Relaxed crystal structures

Fe3Ga (Fm-3m), relaxed in OFR2:
{"group": "Fm-3m", "cell": {"a": 5.698}, "sites": [["Fe", "4a", 0, 0, 0], ["Fe", "8c", 0.25, 0.25, 0.25], ["Ga", "4b", 0.5, 0.5, 0.5]]}
